Fr2GeAs2 (Ibam)

The starting structure is a guess, made by putting other elements into another crystal's structure, with its cell estimated from like compounds, by learned potentials and a fit to DFT's volumes.

How was it computed?
HSE06: hybrid DFT (our DFT code), gave the structure
r2SCAN: meta-GGA DFT (our DFT code), relaxed for itself
PET-MAD-S 1.6: machine-learned potential, relaxed for itself
HISS: hybrid DFT (our DFT code), at the HSE06 geometry

Computing times, on virtual CPUs of a shared AMD EPYC server
Method | k-points | One run
HSE06 (our DFT code) | 5×5×5 | 59 s on 12 CPUs
HSE06 (VASP) | 3×3×3 | not given
r2SCAN (our DFT code) | 5×5×5 | 1.9 min on 2 CPUs
HISS (our DFT code) | 3×3×3 | 51 s on 4 CPUs
PET-MAD-S 1.6 | n/a | under 1 s on 1 CPU
One run is the wall time to compute the 10-atom cell from scratch, at fixed geometry with those k-points, plus any analysis of its bands, orbitals and charges, which differs between methods. Semilocal runs correct the energies, forces and stresses of HSE06 (VASP) and HISS (our DFT code) for a coarse k-mesh, and a single run's time leaves them out.

HISS is a doubly range-separated hybrid on PBE, with exact exchange only at middle range.

Where are the atoms?
{"space_group": "Ibam (No. 72)", "abc_angstrom": [7.859, 14.952, 6.675], "angles": [90, 90, 90], "sites": [["Ge", "4a", 0, 0, 0.25], ["As", "8j", 0.3447, 0.4094, 0], ["Fr", "8j", 0.3271, 0.145, 0]]}

What does the calculation predict?
Band gap (eV): HSE06 gives 1.26, r2SCAN gives 1.00, HISS gives 1.50
Formation energy (eV/atom): HSE06 gives −0.432, r2SCAN gives −0.506, PET-MAD-S 1.6 gives −0.474
Volume per atom (Å³): HSE06 gives 39.22, r2SCAN gives 39.08, PET-MAD-S 1.6 gives 37.93
Bulk modulus (GPa): PET-MAD-S 1.6 gives 16
Harmonic-mean electron mass (m_e): r2SCAN gives 0.168, HISS gives 0.168
Harmonic-mean hole mass (m_e): r2SCAN gives 0.94, HISS gives 0.92
Shear modulus (GPa): PET-MAD-S 1.6 gives 8

In HSE06 the gap is indirect; the conduction edge is mainly As s and Fr s. PBEsol in our DFT code disagrees on the band gap, giving 0.60 eV.

What is known of its stability?
At 0 K, PBEsol in our DFT code finds no imaginary vibration at the zone centre.